Relaxed structures: R-3m PdCoO2(0001) on C2/m TaSb2(10-1)

16 cells of PdCoO2(0001) on 3 of TaSb2(10-1), with [10-10] along [101]; the film is strained by −2.2% and −4.0% in the plane and +1.5% along its normal. The learned potential PET-MAD placed the film on the substrate, for up to three pairs of terminations. DFT then relaxed up to 6 Å on each side of the interface, with the rest of the substrate held and the rest of the film rigid, and the same atoms of each slab alone.

The interface (32 Co, 64 O, 32 Pd, 36 Sb and 18 Ta atoms), relaxed in r2SCAN+rVV10:
182
Lattice="0 9.3698 0 -11.0156 0 0 0 0 35.84" pbc="T T F"
Sb -9.179 2.496 6.594
Sb -5.508 2.496 6.594
Sb -1.836 2.496 6.594
Sb -9.177 6.29 7.091
Sb -5.505 6.29 7.091
Sb -1.834 6.29 7.091
Ta -7.346 4.343 8.021
Ta -3.674 4.343 8.021
Ta -0.002 4.343 8.021
Ta -7.343 1.392 8.573
Ta -3.672 1.392 8.573
Ta 0 1.392 8.573
Sb -9.175 8.525 8.871
Sb -5.503 8.525 8.871
Sb -1.832 8.525 8.871
Sb -9.18 3.136 9.892
Sb -5.509 3.136 9.892
Sb -1.837 3.136 9.892
Sb -7.345 5.812 10.46
Sb -3.673 5.812 10.46
Sb -0.001 5.812 10.46
Sb -11.014 0.313 11.191
Sb -7.343 0.313 11.191
Sb -3.671 0.313 11.191
Ta -9.18 7.598 11.781
Ta -5.508 7.598 11.781
Ta -1.836 7.598 11.781
Ta -9.179 4.613 12.42
Ta -5.511 4.613 12.418
Ta -1.837 4.607 12.42
Sb -7.346 2.498 12.918
Sb -3.672 2.501 12.935
Sb -0.002 2.502 12.937
Sb -7.344 6.41 13.775
Sb -3.671 6.426 13.76
Sb -0.004 6.427 13.758
Sb -9.18 8.979 14.378
Sb -5.51 8.978 14.378
Sb -1.839 9.004 14.385
Sb -5.538 3.646 15.155
Sb -9.149 3.652 15.161
Sb -1.839 3.667 15.181
Ta -10.993 1.514 15.535
Ta -7.346 1.474 15.507
Ta -3.696 1.51 15.532
Ta -3.679 7.88 16.435
Ta -0.006 7.882 16.425
Ta -7.339 7.858 16.596
Sb -1.839 5.8 17.135
Sb -5.403 5.643 17.181
Sb -9.309 5.669 17.174
Sb -9.146 0.588 17.387
Sb -5.543 0.585 17.388
Sb -1.837 0.803 17.377
Pd -7.31 4.495 19.136
Pd -3.206 2.104 19.218
Pd -0.416 2.102 19.201
Pd -3.227 6.808 19.169
Pd -0.398 6.808 19.152
Pd -8.679 2.135 19.338
Pd -5.957 2.135 19.343
Pd -10.037 4.488 19.315
Pd -4.599 4.491 19.317
Pd -1.812 4.475 19.302
Pd -8.639 6.841 19.327
Pd -6 6.85 19.333
Pd -7.324 9.114 19.306
Pd -4.523 9.077 19.445
Pd -1.809 9.027 19.505
Pd -10.116 9.074 19.456
O -3.195 2.046 21.424
O -0.431 2.045 21.421
O -10.082 4.373 21.435
O -7.322 4.386 21.422
O -4.557 4.374 21.436
O -1.812 4.364 21.431
O -3.193 6.726 21.425
O -0.433 6.725 21.423
O -8.695 2.055 21.465
O -5.945 2.056 21.467
O -8.697 6.745 21.454
O -5.943 6.746 21.457
O -1.812 9.044 21.52
O -10.084 9.064 21.507
O -7.321 9.085 21.468
O -4.558 9.066 21.503
Co -1.812 1.278 22.439
Co -8.695 3.622 22.436
Co -5.946 3.622 22.436
Co -3.189 3.608 22.431
Co -0.436 3.607 22.429
Co -1.812 5.944 22.419
Co -10.081 5.952 22.429
Co -7.321 5.952 22.431
Co -4.56 5.952 22.43
Co -10.082 1.282 22.45
Co -7.321 1.278 22.454
Co -4.559 1.282 22.451
Co -8.695 8.299 22.464
Co -5.945 8.3 22.464
Co -3.19 8.278 22.473
Co -0.435 8.277 22.474
O -1.812 2.84 23.44
O -10.073 2.851 23.445
O -7.321 2.856 23.447
O -4.568 2.851 23.445
O -8.699 5.189 23.439
O -5.942 5.189 23.44
O -3.187 5.178 23.436
O -0.438 5.177 23.436
O -8.702 0.508 23.456
O -5.939 0.509 23.456
O -3.184 0.501 23.453
O -0.441 0.501 23.453
O -10.068 7.51 23.454
O -7.32 7.521 23.451
O -4.573 7.511 23.454
O -1.813 7.496 23.454
Pd -8.698 0.498 25.444
Pd -5.944 0.498 25.444
Pd -3.19 0.498 25.444
Pd -0.436 0.498 25.444
Pd -10.075 2.84 25.444
Pd -7.321 2.84 25.444
Pd -4.567 2.84 25.444
Pd -1.813 2.84 25.444
Pd -8.698 5.183 25.444
Pd -5.944 5.183 25.444
Pd -3.19 5.183 25.444
Pd -0.436 5.183 25.444
Pd -10.075 7.525 25.444
Pd -7.321 7.525 25.444
Pd -4.567 7.525 25.444
Pd -1.813 7.525 25.444
O -8.698 0.499 27.407
O -5.944 0.499 27.407
O -3.19 0.499 27.407
O -0.436 0.499 27.407
O -10.075 2.842 27.407
O -7.321 2.842 27.407
O -4.567 2.842 27.407
O -1.813 2.842 27.407
O -8.698 5.184 27.407
O -5.944 5.184 27.407
O -3.19 5.184 27.407
O -0.436 5.184 27.407
O -10.075 7.527 27.407
O -7.321 7.527 27.407
O -4.567 7.527 27.407
O -1.813 7.527 27.407
Co -8.699 2.071 28.433
Co -5.945 2.071 28.433
Co -3.191 2.071 28.433
Co -0.437 2.071 28.433
Co -10.076 4.413 28.433
Co -7.322 4.413 28.433
Co -4.568 4.413 28.433
Co -1.814 4.413 28.433
Co -8.699 6.756 28.433
Co -5.945 6.756 28.433
Co -3.191 6.756 28.433
Co -0.437 6.756 28.433
Co -10.076 9.098 28.433
Co -7.322 9.098 28.433
Co -4.568 9.098 28.433
Co -1.814 9.098 28.433
O -10.075 1.298 29.338
O -7.321 1.298 29.338
O -4.567 1.298 29.338
O -1.813 1.298 29.338
O -8.698 3.64 29.338
O -5.944 3.64 29.338
O -3.191 3.64 29.338
O -0.437 3.64 29.338
O -10.075 5.983 29.338
O -7.321 5.983 29.338
O -4.567 5.983 29.338
O -1.813 5.983 29.338
O -8.698 8.325 29.338
O -5.944 8.325 29.338
O -3.191 8.325 29.338
O -0.437 8.325 29.338

The strained slab of R-3m PdCoO2(0001) alone (32 Co, 64 O and 32 Pd atoms), relaxed in r2SCAN+rVV10:
128
Lattice="0 9.3698 0 -11.0156 0 0 0 0 23.04" pbc="T T F"
Pd -8.7 1.976 6.523
Pd -5.946 1.976 6.523
Pd -3.192 1.976 6.523
Pd -0.438 1.976 6.523
Pd -10.077 4.319 6.523
Pd -7.323 4.319 6.523
Pd -4.569 4.319 6.523
Pd -1.815 4.319 6.523
Pd -8.7 6.661 6.523
Pd -5.946 6.661 6.523
Pd -3.192 6.661 6.523
Pd -0.438 6.661 6.523
Pd -10.077 9.004 6.523
Pd -7.323 9.004 6.523
Pd -4.569 9.004 6.523
Pd -1.815 9.004 6.523
O -8.703 1.951 8.601
O -5.949 1.951 8.601
O -3.196 1.951 8.601
O -0.441 1.951 8.601
O -10.08 4.293 8.601
O -7.326 4.294 8.601
O -4.572 4.293 8.601
O -1.818 4.293 8.601
O -8.703 6.636 8.601
O -5.95 6.636 8.601
O -3.195 6.636 8.601
O -0.442 6.636 8.601
O -10.08 8.978 8.601
O -7.326 8.978 8.601
O -4.572 8.979 8.601
O -1.818 8.978 8.601
Co -10.08 1.179 9.595
Co -7.326 1.179 9.595
Co -4.572 1.179 9.596
Co -1.818 1.179 9.595
Co -8.703 3.522 9.595
Co -5.949 3.522 9.595
Co -3.195 3.522 9.595
Co -0.441 3.522 9.595
Co -10.08 5.864 9.595
Co -7.326 5.864 9.596
Co -4.572 5.864 9.595
Co -1.818 5.864 9.595
Co -8.703 8.207 9.595
Co -5.949 8.207 9.595
Co -3.196 8.206 9.595
Co -0.441 8.207 9.595
O -8.703 0.408 10.598
O -5.95 0.408 10.598
O -3.195 0.408 10.598
O -0.442 0.408 10.598
O -7.326 2.75 10.598
O -1.818 2.75 10.598
O -10.08 2.75 10.598
O -4.572 2.751 10.598
O -8.704 5.092 10.598
O -5.949 5.093 10.598
O -3.196 5.093 10.598
O -0.441 5.093 10.598
O -10.08 7.435 10.598
O -7.326 7.436 10.598
O -4.572 7.435 10.598
O -1.818 7.435 10.598
Pd -8.704 0.408 12.603
Pd -5.95 0.408 12.603
Pd -3.196 0.408 12.603
Pd -0.442 0.408 12.603
Pd -10.081 2.75 12.603
Pd -7.327 2.75 12.603
Pd -4.573 2.75 12.603
Pd -1.819 2.75 12.603
Pd -8.704 5.093 12.603
Pd -5.95 5.093 12.603
Pd -3.196 5.093 12.603
Pd -0.442 5.093 12.603
Pd -10.081 7.435 12.603
Pd -7.327 7.435 12.603
Pd -4.573 7.435 12.603
Pd -1.819 7.435 12.603
O -8.704 0.41 14.566
O -5.95 0.41 14.566
O -3.196 0.41 14.566
O -0.443 0.41 14.566
O -10.081 2.752 14.566
O -7.327 2.752 14.566
O -4.574 2.752 14.566
O -1.82 2.752 14.566
O -8.704 5.095 14.566
O -5.95 5.095 14.566
O -3.196 5.095 14.566
O -0.443 5.095 14.566
O -10.081 7.437 14.566
O -7.327 7.437 14.566
O -4.574 7.437 14.566
O -1.82 7.437 14.566
Co -8.705 1.981 15.592
Co -5.951 1.981 15.592
Co -3.197 1.981 15.592
Co -0.443 1.981 15.592
Co -10.082 4.324 15.592
Co -7.328 4.324 15.592
Co -4.574 4.324 15.592
Co -1.82 4.324 15.592
Co -8.705 6.666 15.592
Co -5.951 6.666 15.592
Co -3.197 6.666 15.592
Co -0.443 6.666 15.592
Co -10.082 9.009 15.592
Co -7.328 9.009 15.592
Co -4.574 9.009 15.592
Co -1.82 9.009 15.592
O -10.082 1.208 16.497
O -7.328 1.208 16.497
O -4.574 1.208 16.497
O -1.82 1.208 16.497
O -8.705 3.551 16.497
O -5.951 3.551 16.497
O -3.197 3.551 16.497
O -0.443 3.551 16.497
O -10.082 5.893 16.497
O -7.328 5.893 16.497
O -4.574 5.893 16.497
O -1.82 5.893 16.497
O -8.705 8.236 16.497
O -5.951 8.236 16.497
O -3.197 8.236 16.497
O -0.443 8.236 16.497

The interface (32 Co, 64 O, 32 Pd, 36 Sb and 18 Ta atoms), relaxed in r2SCAN+rVV10:
182
Lattice="0 9.3698 0 -11.0156 0 0 0 0 35.84" pbc="T T F"
Sb -9.179 2.496 6.649
Sb -5.508 2.496 6.649
Sb -1.836 2.496 6.649
Sb -9.177 6.29 7.146
Sb -5.505 6.29 7.146
Sb -1.834 6.29 7.146
Ta -7.346 4.343 8.076
Ta -3.674 4.343 8.076
Ta -0.002 4.343 8.076
Ta -7.343 1.392 8.628
Ta -3.672 1.392 8.628
Ta 0 1.392 8.628
Sb -9.175 8.525 8.926
Sb -5.503 8.525 8.926
Sb -1.832 8.525 8.926
Sb -9.18 3.136 9.947
Sb -5.509 3.136 9.947
Sb -1.837 3.136 9.947
Sb -7.345 5.812 10.515
Sb -3.673 5.812 10.515
Sb -0.001 5.812 10.515
Sb -11.014 0.313 11.246
Sb -7.343 0.313 11.246
Sb -3.671 0.313 11.246
Ta -9.18 7.598 11.835
Ta -5.508 7.598 11.835
Ta -1.836 7.598 11.835
Ta -9.191 4.614 12.474
Ta -5.508 4.634 12.463
Ta -1.825 4.614 12.474
Sb -7.361 2.535 12.931
Sb -3.656 2.535 12.931
Sb -0.001 2.508 13.015
Sb -7.349 6.434 13.814
Sb -3.667 6.434 13.814
Sb 0 6.39 13.824
Sb -5.508 8.984 14.435
Sb -9.156 9.065 14.375
Sb -1.861 9.065 14.376
Sb -5.509 3.617 15.19
Sb -9.196 3.654 15.294
Sb -1.822 3.653 15.294
Ta -7.369 1.52 15.487
Ta -3.649 1.52 15.487
Ta -0.001 1.443 15.622
Ta -7.181 7.935 16.668
Ta -3.837 7.935 16.669
Sb -5.509 5.75 17.068
Sb -9.053 5.888 17.172
Sb -1.966 5.886 17.172
Sb -5.509 0.746 17.31
Sb -9.053 0.554 17.382
Sb -1.965 0.556 17.382
Ta -0.003 7.867 17.731
O -6.959 7.878 19.023
O -4.06 7.878 19.023
O -5.509 5.504 19.119
O -8.351 5.526 19.169
O -2.668 5.525 19.17
O -8.348 0.842 19.314
O -2.671 0.843 19.315
O -5.51 0.851 19.303
O -9.65 3.182 19.294
O -6.889 3.158 19.257
O -4.13 3.158 19.257
O -1.369 3.182 19.294
O -0.002 5.551 19.34
O -9.765 7.87 19.299
O -1.254 7.87 19.299
O -0.002 0.811 19.37
Co -5.509 7.114 20.109
Co -6.908 0.044 20.247
Co -4.111 0.044 20.248
Co -6.892 4.737 20.188
Co -4.127 4.737 20.188
Co -8.268 7.093 20.222
Co -2.751 7.093 20.221
Co -8.27 2.435 20.278
Co -5.51 2.434 20.274
Co -2.749 2.435 20.278
Co -0.002 2.427 20.293
Co -9.646 4.735 20.286
Co -1.373 4.735 20.286
Co -9.664 0.069 20.398
Co -1.355 0.069 20.398
Co -0.002 7.051 20.425
O -5.51 4.024 21.218
O -6.862 6.352 21.151
O -4.156 6.352 21.151
O -5.51 8.631 21.183
O -6.888 1.603 21.268
O -4.132 1.603 21.268
O -9.634 1.653 21.316
O -1.385 1.653 21.316
O -8.224 3.998 21.256
O -2.795 3.998 21.256
O -0.002 3.99 21.3
O -9.585 6.31 21.308
O -1.434 6.31 21.308
O -8.236 8.627 21.267
O -2.783 8.626 21.267
O -0.002 8.652 21.375
Pd -5.51 3.985 23.248
Pd -6.878 6.327 23.225
Pd -4.141 6.327 23.225
Pd -5.51 8.649 23.239
Pd -9.636 1.635 23.289
Pd -6.885 1.618 23.265
Pd -4.135 1.618 23.265
Pd -1.383 1.635 23.289
Pd -8.244 3.977 23.263
Pd -2.775 3.977 23.263
Pd -0.002 3.977 23.282
Pd -9.621 6.313 23.288
Pd -1.398 6.313 23.288
Pd -8.25 8.648 23.274
Pd -2.77 8.648 23.274
Pd -0.002 8.659 23.32
O -9.641 1.627 25.267
O -6.887 1.627 25.267
O -4.133 1.627 25.267
O -1.379 1.627 25.267
O -8.264 3.97 25.267
O -5.51 3.97 25.267
O -2.756 3.97 25.267
O -0.002 3.97 25.267
O -9.641 6.312 25.267
O -6.887 6.312 25.267
O -4.133 6.312 25.267
O -1.379 6.312 25.267
O -8.264 8.655 25.267
O -5.51 8.655 25.267
O -2.756 8.655 25.267
O -0.002 8.655 25.267
Co -8.265 0.856 26.265
Co -5.511 0.856 26.265
Co -2.757 0.856 26.265
Co -0.004 0.856 26.265
Co -9.642 3.198 26.265
Co -6.888 3.198 26.265
Co -4.134 3.198 26.265
Co -1.381 3.198 26.265
Co -8.265 5.541 26.265
Co -5.511 5.541 26.265
Co -2.757 5.541 26.265
Co -0.004 5.541 26.265
Co -9.642 7.883 26.265
Co -6.888 7.883 26.265
Co -4.134 7.883 26.265
Co -1.381 7.883 26.265
O -9.641 0.085 27.241
O -6.887 0.085 27.241
O -4.133 0.085 27.241
O -1.379 0.085 27.241
O -8.264 2.427 27.241
O -5.51 2.427 27.241
O -2.756 2.427 27.241
O -0.002 2.427 27.241
O -9.641 4.77 27.241
O -6.887 4.77 27.241
O -4.133 4.77 27.241
O -1.379 4.77 27.241
O -8.264 7.112 27.241
O -5.51 7.112 27.241
O -2.756 7.112 27.241
O -0.002 7.112 27.241
Pd -9.627 0.093 29.336
Pd -6.874 0.093 29.336
Pd -4.12 0.093 29.336
Pd -1.366 0.093 29.336
Pd -11.005 2.436 29.336
Pd -8.251 2.436 29.336
Pd -5.497 2.436 29.336
Pd -2.743 2.436 29.336
Pd -9.627 4.778 29.336
Pd -6.874 4.778 29.336
Pd -4.12 4.778 29.336
Pd -1.366 4.778 29.336
Pd -11.005 7.121 29.336
Pd -8.251 7.121 29.336
Pd -5.497 7.121 29.336
Pd -2.743 7.121 29.336

The strained slab of R-3m PdCoO2(0001) alone (32 Co, 64 O and 32 Pd atoms), relaxed in r2SCAN+rVV10:
128
Lattice="0 9.3698 0 -11.0156 0 0 0 0 23.04" pbc="T T F"
O -8.267 0.839 6.5
O -5.514 0.838 6.5
O -2.76 0.839 6.5
O -0.006 0.839 6.5
O -9.644 3.181 6.5
O -6.891 3.181 6.5
O -4.137 3.182 6.5
O -1.383 3.181 6.5
O -8.268 5.523 6.5
O -5.514 5.524 6.5
O -2.76 5.523 6.5
O -0.006 5.524 6.5
O -9.645 7.866 6.5
O -6.89 7.866 6.5
O -4.137 7.866 6.5
O -1.383 7.866 6.5
Co -9.645 0.065 7.417
Co -6.891 0.065 7.418
Co -4.137 0.065 7.417
Co -1.383 0.065 7.418
Co -8.268 2.408 7.417
Co -5.514 2.408 7.417
Co -2.76 2.408 7.417
Co -0.006 2.408 7.417
Co -9.645 4.75 7.418
Co -6.891 4.75 7.417
Co -4.137 4.75 7.418
Co -1.383 4.75 7.417
Co -8.268 7.093 7.417
Co -5.514 7.093 7.417
Co -2.76 7.093 7.417
Co -0.006 7.093 7.417
O -9.645 1.637 8.447
O -6.89 1.637 8.447
O -4.137 1.637 8.447
O -1.383 1.637 8.447
O -8.267 3.979 8.447
O -5.514 3.979 8.447
O -2.76 3.979 8.447
O -0.006 3.979 8.447
O -9.644 6.322 8.447
O -6.891 6.322 8.447
O -4.136 6.322 8.447
O -1.383 6.321 8.447
O -8.268 8.664 8.447
O -5.513 8.664 8.447
O -2.76 8.664 8.447
O -0.006 8.664 8.447
Pd -9.645 1.632 10.425
Pd -6.891 1.632 10.425
Pd -4.138 1.632 10.425
Pd -1.384 1.632 10.425
Pd -8.268 3.974 10.425
Pd -5.514 3.974 10.425
Pd -2.761 3.974 10.425
Pd -0.007 3.974 10.425
Pd -9.645 6.317 10.425
Pd -6.891 6.317 10.425
Pd -4.138 6.317 10.425
Pd -1.384 6.317 10.425
Pd -8.268 8.659 10.425
Pd -5.514 8.659 10.425
Pd -2.761 8.659 10.425
Pd -0.007 8.659 10.425
O -9.647 1.628 12.429
O -6.893 1.628 12.429
O -4.139 1.628 12.429
O -1.385 1.628 12.429
O -8.27 3.97 12.429
O -5.516 3.97 12.429
O -2.762 3.97 12.429
O -0.008 3.97 12.429
O -9.647 6.313 12.429
O -6.893 6.313 12.429
O -4.139 6.313 12.429
O -1.385 6.313 12.429
O -8.27 8.655 12.429
O -5.516 8.655 12.429
O -2.762 8.655 12.429
O -0.008 8.655 12.429
Co -8.271 0.857 13.428
Co -5.517 0.857 13.428
Co -2.763 0.857 13.428
Co -0.009 0.857 13.428
Co -9.648 3.199 13.428
Co -6.894 3.199 13.428
Co -4.14 3.199 13.428
Co -1.386 3.199 13.428
Co -8.271 5.542 13.428
Co -5.517 5.542 13.428
Co -2.763 5.542 13.428
Co -0.009 5.542 13.428
Co -9.648 7.884 13.428
Co -6.894 7.884 13.428
Co -4.14 7.884 13.428
Co -1.386 7.884 13.428
O -9.647 0.086 14.403
O -6.893 0.086 14.403
O -4.139 0.086 14.403
O -1.385 0.086 14.403
O -8.27 2.428 14.403
O -5.516 2.428 14.403
O -2.762 2.428 14.403
O -0.008 2.428 14.403
O -9.647 4.771 14.403
O -6.893 4.771 14.403
O -4.139 4.771 14.403
O -1.385 4.771 14.403
O -8.27 7.113 14.403
O -5.516 7.113 14.403
O -2.762 7.113 14.403
O -0.008 7.113 14.403
Pd -9.633 0.094 16.499
Pd -6.879 0.094 16.499
Pd -4.125 0.094 16.499
Pd -1.372 0.094 16.499
Pd -11.01 2.436 16.499
Pd -8.256 2.436 16.499
Pd -5.502 2.436 16.499
Pd -2.748 2.436 16.499
Pd -9.633 4.779 16.499
Pd -6.879 4.779 16.499
Pd -4.125 4.779 16.499
Pd -1.372 4.779 16.499
Pd -11.01 7.121 16.499
Pd -8.256 7.121 16.499
Pd -5.502 7.121 16.499
Pd -2.748 7.121 16.499
